Relaxed structures from a DFT study of the etch step (*Ge)2(*GeH)Si(OH) + H2O(g) → (*Ge)2Si(OH)2 + *GeH2 (H2O breaking the Si-Ge dimer bond) on Si0.5Ge0.5(100)-(2×1), with one H on each dimer atom

They can include metastable forms, forms that only their symmetry keeps from distorting, and reference structures, such as a clean host or a free molecule. Many lattices were held, and may come from another functional. Learned potentials proposed many of the starting structures, and made any amorphous part.

A slab (28 Ge, 26 H, 2 O and 28 Si atoms), relaxed in r2SCAN+rVV10 with the first 32 atoms held:
84
Lattice="11.0667 0 0 0 11.0667 0 0 0 27.5" pbc="T T F"
H 3.598 0.842 6.015
H 9.121 0.841 6.005
H 4.704 1.916 6.021
H 10.257 1.954 6.036
H 0.807 3.582 6.037
H 6.372 3.599 6.017
H 1.93 4.685 6.029
H 7.483 4.721 6.046
H 9.133 6.326 6.044
H 3.584 6.371 6
H 4.724 7.489 6.036
H 10.237 7.505 6.044
H 0.831 9.102 6.049
H 6.342 9.119 6.042
H 1.928 10.234 6.017
H 7.467 10.225 6.018
Ge 2.767 0 6.959
Ge 8.3 0 6.959
Si 0 2.767 6.959
Ge 5.533 2.767 6.959
Ge 2.767 5.533 6.959
Si 8.3 5.533 6.959
Si 0 8.3 6.959
Si 5.533 8.3 6.959
Si 1.383 1.383 8.343
Ge 6.917 1.383 8.343
Si 4.15 4.15 8.343
Ge 9.683 4.15 8.343
Si 1.383 6.917 8.343
Si 6.917 6.917 8.343
Ge 4.15 9.683 8.343
Ge 9.683 9.683 8.343
Si 2.721 2.808 9.673
Si 0.052 5.512 9.706
Ge 5.537 5.533 9.726
Ge 2.755 8.279 9.745
Si 8.253 8.301 9.69
Si 5.55 11.044 9.719
Ge 11.065 0.047 9.763
Ge 8.333 2.743 9.792
Ge 4.113 1.383 10.986
Ge 9.659 6.896 10.992
Si 1.365 4.125 11.136
Si 6.939 4.168 11.074
Si 1.397 9.703 11.061
Si 9.716 1.402 11.235
Ge 4.167 6.921 11.227
Ge 6.904 9.663 11.179
Ge 5.531 2.774 12.367
Si 8.275 5.549 12.384
Ge 11.04 8.333 12.364
Si 2.766 11.055 12.364
Si 0.036 2.764 12.587
Ge 2.735 5.487 12.612
Ge 8.34 11.061 12.638
Si 5.538 8.301 12.662
Si 1.455 1.286 13.827
Si 4.081 9.777 13.846
Ge 6.823 1.433 13.934
Ge 9.633 4.233 13.879
Si 6.989 6.843 13.88
Ge 1.29 6.987 13.914
Si 9.769 9.611 13.921
Ge 4.232 4.081 13.956
Si 4.991 0.454 15.121
Si 6.061 5.079 15.147
Si 10.535 6.06 15.136
Ge 8.797 7.798 15.144
Ge 2.255 8.883 15.124
Si 0.495 10.598 15.074
Ge 3.255 2.179 15.152
Ge 7.764 3.313 15.174
H 5.345 0.041 16.511
H 5.668 5.469 16.53
H 0.159 11.007 16.47
H 2.824 2.517 16.598
H 8.168 2.91 16.613
H 8.4 8.195 16.571
H 2.649 8.53 16.581
O 10.936 5.563 16.686
H 0.598 6.036 17.102
H 9.255 5.499 17.618
O 8.3 5.638 17.724
H 7.966 4.799 18.054

A slab (28 Ge, 26 H, 2 O and 28 Si atoms), relaxed in r2SCAN+rVV10 with the first 32 atoms held:
84
Lattice="11.0667 0 0 0 11.0667 0 0 0 27.5" pbc="T T F"
H 3.598 0.842 6.015
H 9.121 0.841 6.005
H 4.704 1.916 6.021
H 10.257 1.954 6.036
H 0.807 3.582 6.037
H 6.372 3.599 6.017
H 1.93 4.685 6.029
H 7.483 4.721 6.046
H 9.133 6.326 6.044
H 3.584 6.371 6
H 4.724 7.489 6.036
H 10.237 7.505 6.044
H 0.831 9.102 6.049
H 6.342 9.119 6.042
H 1.928 10.234 6.017
H 7.467 10.225 6.018
Ge 2.767 0 6.959
Ge 8.3 0 6.959
Si 0 2.767 6.959
Ge 5.533 2.767 6.959
Ge 2.767 5.533 6.959
Si 8.3 5.533 6.959
Si 0 8.3 6.959
Si 5.533 8.3 6.959
Si 1.383 1.383 8.343
Ge 6.917 1.383 8.343
Si 4.15 4.15 8.343
Ge 9.683 4.15 8.343
Si 1.383 6.917 8.343
Si 6.917 6.917 8.343
Ge 4.15 9.683 8.343
Ge 9.683 9.683 8.343
Si 2.724 2.808 9.672
Si 0.056 5.511 9.707
Ge 5.552 5.526 9.726
Ge 2.732 8.285 9.746
Si 8.253 8.304 9.692
Si 5.552 11.044 9.719
Ge 0.007 0.024 9.762
Ge 8.327 2.763 9.791
Ge 4.116 1.382 10.986
Ge 9.665 6.9 10.992
Si 1.372 4.123 11.136
Si 6.966 4.199 11.114
Si 1.362 9.669 11.112
Si 9.721 1.402 11.185
Ge 4.157 6.918 11.18
Ge 6.906 9.667 11.184
Ge 5.544 2.779 12.364
Si 8.327 5.589 12.442
Si 2.765 11.042 12.357
Si 0.031 2.736 12.547
Ge 11 8.278 12.457
Ge 8.368 0.025 12.608
Ge 2.747 5.506 12.591
Si 5.504 8.284 12.617
Si 1.451 1.274 13.807
Si 4.077 9.764 13.834
Ge 6.843 1.441 13.927
Ge 4.235 4.09 13.94
Ge 9.681 4.2 13.872
Si 6.951 6.874 13.876
Ge 1.323 6.956 13.963
Si 9.748 9.657 13.955
Si 5.011 0.439 15.095
Ge 3.282 2.158 15.106
Si 6.068 5.081 15.132
Ge 2.269 8.879 15.145
Si 0.511 10.601 15.095
Ge 7.784 3.324 15.167
Ge 8.057 8.531 15.214
Si 0.014 5.5 15.316
H 6.962 9.619 15.323
H 1.385 3.788 16
O 0.881 4.542 16.328
O 10.203 6.451 16.326
H 5.316 0.068 16.506
H 5.717 5.471 16.529
H 0.19 11.037 16.485
H 2.847 2.487 16.561
H 8.175 2.976 16.624
H 2.683 8.559 16.599
H 8.377 8.148 16.653
H 9.898 6.04 17.142

A slab (28 Ge, 26 H, 2 O and 28 Si atoms), relaxed in r2SCAN+rVV10 with the first 32 atoms held:
84
Lattice="11.0667 0 0 0 11.0667 0 0 0 27.5" pbc="T T F"
H 3.598 0.842 6.015
H 9.121 0.841 6.005
H 4.704 1.916 6.021
H 10.257 1.954 6.036
H 0.807 3.582 6.037
H 6.372 3.599 6.017
H 1.93 4.685 6.029
H 7.483 4.721 6.046
H 9.133 6.326 6.044
H 3.584 6.371 6
H 4.724 7.489 6.036
H 10.237 7.505 6.044
H 0.831 9.102 6.049
H 6.342 9.119 6.042
H 1.928 10.234 6.017
H 7.467 10.225 6.018
Ge 2.767 0 6.959
Ge 8.3 0 6.959
Si 0 2.767 6.959
Ge 5.533 2.767 6.959
Ge 2.767 5.533 6.959
Si 8.3 5.533 6.959
Si 0 8.3 6.959
Si 5.533 8.3 6.959
Si 1.383 1.383 8.343
Ge 6.917 1.383 8.343
Si 4.15 4.15 8.343
Ge 9.683 4.15 8.343
Si 1.383 6.917 8.343
Si 6.917 6.917 8.343
Ge 4.15 9.683 8.343
Ge 9.683 9.683 8.343
Si 2.721 2.81 9.672
Si 0.054 5.512 9.706
Ge 5.534 5.534 9.727
Ge 2.752 8.28 9.746
Si 8.255 8.302 9.689
Si 5.549 11.047 9.718
Ge 0 0.043 9.765
Ge 8.334 2.741 9.792
Ge 4.11 1.384 10.986
Ge 9.664 6.9 10.989
Si 1.366 4.125 11.138
Si 6.938 4.167 11.069
Si 1.393 9.698 11.07
Si 9.718 1.399 11.234
Ge 4.16 6.92 11.228
Ge 6.904 9.665 11.175
Ge 5.527 2.78 12.368
Si 8.281 5.546 12.369
Ge 11.045 8.319 12.382
Si 2.764 11.055 12.365
Si 0.036 2.762 12.584
Ge 2.723 5.494 12.622
Ge 8.342 11.059 12.64
Si 5.53 8.308 12.652
Si 1.453 1.285 13.828
Si 6.988 6.848 13.85
Si 4.076 9.777 13.847
Ge 6.817 1.43 13.93
Ge 9.653 4.251 13.866
Si 9.773 9.613 13.931
Ge 4.215 4.076 13.959
Ge 1.287 6.981 13.95
Si 4.988 0.453 15.121
Ge 7.774 3.323 15.139
Si 6.063 5.084 15.111
Ge 8.796 7.781 15.126
Ge 2.26 8.88 15.141
Si 0.503 10.597 15.085
Ge 3.25 2.174 15.162
Si 10.546 6.051 15.189
H 5.349 0.038 16.509
H 5.741 5.487 16.516
H 0.162 11.018 16.476
H 2.82 2.518 16.604
H 8.155 2.958 16.604
H 8.349 8.158 16.557
H 2.669 8.545 16.592
O 10.979 5.654 16.717
H 10.222 5.528 17.33
H 8.19 4.592 17.8
H 8.057 6.111 17.943
O 8.649 5.374 18.134

A slab (28 Ge, 26 H, 2 O and 28 Si atoms), relaxed in r2SCAN+rVV10 with the first 32 atoms held:
84
Lattice="11.0667 0 0 0 11.0667 0 0 0 27.5" pbc="T T F"
H 3.598 0.842 6.015
H 9.121 0.841 6.005
H 4.704 1.916 6.021
H 10.257 1.954 6.036
H 0.807 3.582 6.037
H 6.372 3.599 6.017
H 1.93 4.685 6.029
H 7.483 4.721 6.046
H 9.133 6.326 6.044
H 3.584 6.371 6
H 4.724 7.489 6.036
H 10.237 7.505 6.044
H 0.831 9.102 6.049
H 6.342 9.119 6.042
H 1.928 10.234 6.017
H 7.467 10.225 6.018
Ge 2.767 0 6.959
Ge 8.3 0 6.959
Si 0 2.767 6.959
Ge 5.533 2.767 6.959
Ge 2.767 5.533 6.959
Si 8.3 5.533 6.959
Si 0 8.3 6.959
Si 5.533 8.3 6.959
Si 1.383 1.383 8.343
Ge 6.917 1.383 8.343
Si 4.15 4.15 8.343
Ge 9.683 4.15 8.343
Si 1.383 6.917 8.343
Si 6.917 6.917 8.343
Ge 4.15 9.683 8.343
Ge 9.683 9.683 8.343
Si 2.722 2.81 9.673
Si 0.054 5.513 9.706
Ge 5.532 5.535 9.726
Ge 2.752 8.28 9.746
Si 8.256 8.303 9.69
Si 5.55 11.047 9.719
Ge 0 0.041 9.765
Ge 8.334 2.738 9.791
Ge 4.112 1.384 10.987
Ge 9.667 6.902 10.992
Si 1.367 4.127 11.137
Si 6.935 4.164 11.065
Si 1.393 9.697 11.07
Si 9.716 1.393 11.235
Ge 4.159 6.921 11.228
Ge 6.907 9.666 11.178
Ge 5.533 2.774 12.37
Si 8.276 5.547 12.361
Ge 11.047 8.323 12.39
Si 2.767 11.053 12.362
Si 0.04 2.756 12.575
Ge 2.724 5.495 12.624
Si 5.532 8.308 12.649
Ge 8.344 11.056 12.652
Si 1.446 1.273 13.824
Ge 9.636 4.23 13.849
Si 6.984 6.842 13.846
Si 4.075 9.772 13.844
Ge 6.825 1.435 13.944
Si 9.782 9.615 13.949
Ge 4.223 4.077 13.955
Ge 1.295 6.988 13.961
Si 4.989 0.449 15.119
Ge 3.249 2.171 15.144
Si 6.064 5.083 15.12
Si 10.508 6.05 15.142
Ge 8.785 7.784 15.129
Si 0.513 10.593 15.11
Ge 7.775 3.326 15.166
Ge 2.273 8.884 15.162
H 5.335 0.039 16.511
H 5.723 5.497 16.513
H 0.173 11.058 16.484
H 2.815 2.516 16.591
H 8.188 2.984 16.616
H 8.328 8.122 16.561
H 2.721 8.543 16.596
O 10.798 5.654 16.745
H 0.278 4.879 16.908
H 11.044 7.381 17.592
O 0.069 8.346 17.613
H 10.289 8.665 17.938

A slab (28 Ge, 26 H, 2 O and 28 Si atoms), relaxed in r2SCAN+rVV10 with the first 32 atoms held:
84
Lattice="11.0667 0 0 0 11.0667 0 0 0 27.5" pbc="T T F"
H 3.598 0.842 6.015
H 9.121 0.841 6.005
H 4.704 1.916 6.021
H 10.257 1.954 6.036
H 0.807 3.582 6.037
H 6.372 3.599 6.017
H 1.93 4.685 6.029
H 7.483 4.721 6.046
H 9.133 6.326 6.044
H 3.584 6.371 6
H 4.724 7.489 6.036
H 10.237 7.505 6.044
H 0.831 9.102 6.049
H 6.342 9.119 6.042
H 1.928 10.234 6.017
H 7.467 10.225 6.018
Ge 2.767 0 6.959
Ge 8.3 0 6.959
Si 0 2.767 6.959
Ge 5.533 2.767 6.959
Ge 2.767 5.533 6.959
Si 8.3 5.533 6.959
Si 0 8.3 6.959
Si 5.533 8.3 6.959
Si 1.383 1.383 8.343
Ge 6.917 1.383 8.343
Si 4.15 4.15 8.343
Ge 9.683 4.15 8.343
Si 1.383 6.917 8.343
Si 6.917 6.917 8.343
Ge 4.15 9.683 8.343
Ge 9.683 9.683 8.343
Si 2.721 2.809 9.673
Si 0.051 5.513 9.706
Ge 5.536 5.534 9.726
Ge 2.754 8.28 9.745
Si 8.254 8.301 9.69
Si 5.549 11.045 9.718
Ge 11.064 0.046 9.764
Ge 8.333 2.744 9.792
Ge 4.115 1.386 10.986
Ge 9.659 6.897 10.993
Si 1.363 4.125 11.136
Si 6.937 4.168 11.072
Si 1.396 9.701 11.063
Si 9.715 1.4 11.235
Ge 4.163 6.92 11.228
Ge 6.904 9.663 11.179
Ge 5.536 2.773 12.369
Si 8.274 5.547 12.382
Ge 11.045 8.325 12.37
Si 2.767 11.056 12.361
Si 0.03 2.766 12.585
Ge 2.731 5.487 12.613
Ge 8.335 11.065 12.641
Si 5.536 8.302 12.66
Si 1.452 1.286 13.821
Si 4.079 9.778 13.845
Ge 6.83 1.444 13.945
Ge 9.626 4.231 13.881
Si 6.98 6.836 13.877
Ge 1.292 6.982 13.932
Si 9.775 9.617 13.919
Ge 4.236 4.085 13.952
Si 4.991 0.457 15.118
Ge 3.254 2.182 15.141
Si 10.519 6.069 15.146
Ge 8.791 7.802 15.133
Ge 2.259 8.882 15.132
Si 0.501 10.598 15.077
Ge 7.768 3.317 15.206
Si 6.061 5.075 15.157
H 5.332 0.048 16.511
H 5.647 5.486 16.526
H 0.16 11.013 16.47
H 2.816 2.525 16.587
H 8.184 2.919 16.634
H 8.394 8.205 16.564
H 2.661 8.54 16.585
O 10.848 5.708 16.749
H 0.514 5.106 16.914
H 9.167 5.531 17.639
O 8.204 5.478 17.745
H 7.953 6.337 18.097

A slab (28 Ge, 26 H, 2 O and 28 Si atoms), relaxed in r2SCAN+rVV10 with the first 32 atoms held:
84
Lattice="11.0667 0 0 0 11.0667 0 0 0 27.5" pbc="T T F"
H 3.598 0.842 6.015
H 9.121 0.841 6.005
H 4.704 1.916 6.021
H 10.257 1.954 6.036
H 0.807 3.582 6.037
H 6.372 3.599 6.017
H 1.93 4.685 6.029
H 7.483 4.721 6.046
H 9.133 6.326 6.044
H 3.584 6.371 6
H 4.724 7.489 6.036
H 10.237 7.505 6.044
H 0.831 9.102 6.049
H 6.342 9.119 6.042
H 1.928 10.234 6.017
H 7.467 10.225 6.018
Ge 2.767 0 6.959
Ge 8.3 0 6.959
Si 0 2.767 6.959
Ge 5.533 2.767 6.959
Ge 2.767 5.533 6.959
Si 8.3 5.533 6.959
Si 0 8.3 6.959
Si 5.533 8.3 6.959
Si 1.383 1.383 8.343
Ge 6.917 1.383 8.343
Si 4.15 4.15 8.343
Ge 9.683 4.15 8.343
Si 1.383 6.917 8.343
Si 6.917 6.917 8.343
Ge 4.15 9.683 8.343
Ge 9.683 9.683 8.343
Si 2.724 2.808 9.674
Si 0.057 5.51 9.707
Ge 5.551 5.526 9.726
Ge 2.735 8.284 9.746
Si 8.252 8.304 9.692
Si 5.55 11.046 9.719
Ge 0.006 0.025 9.76
Ge 8.324 2.765 9.791
Ge 4.116 1.385 10.989
Ge 9.662 6.896 10.989
Si 1.372 4.125 11.139
Si 6.959 4.196 11.116
Si 1.366 9.675 11.106
Si 9.721 1.403 11.183
Ge 4.157 6.914 11.183
Ge 6.903 9.667 11.181
Ge 5.536 2.784 12.375
Si 8.319 5.587 12.439
Ge 11.001 8.283 12.439
Si 2.764 11.045 12.361
Si 0.032 2.734 12.546
Ge 8.359 0.031 12.602
Ge 2.752 5.503 12.6
Si 5.505 8.282 12.618
Si 1.46 1.285 13.814
Si 4.081 9.765 13.832
Ge 6.835 1.437 13.929
Ge 9.66 4.183 13.861
Si 6.95 6.871 13.878
Ge 1.316 6.969 13.948
Si 9.747 9.661 13.932
Ge 4.226 4.084 13.96
Si 4.999 0.445 15.096
Ge 3.27 2.166 15.135
Si 6.066 5.079 15.14
Ge 2.265 8.886 15.137
Si 0.506 10.607 15.079
Ge 7.776 3.316 15.176
Ge 8.094 8.504 15.213
Si 0.04 5.452 15.258
H 7.02 9.584 15.458
O 1.216 4.518 15.944
O 10.131 6.094 16.42
H 5.326 0.051 16.497
H 0.943 3.808 16.535
H 5.722 5.473 16.537
H 0.177 11.027 16.475
H 2.873 2.436 16.605
H 8.178 2.964 16.628
H 8.522 8.041 16.602
H 2.663 8.56 16.597
H 10.517 6.73 17.03
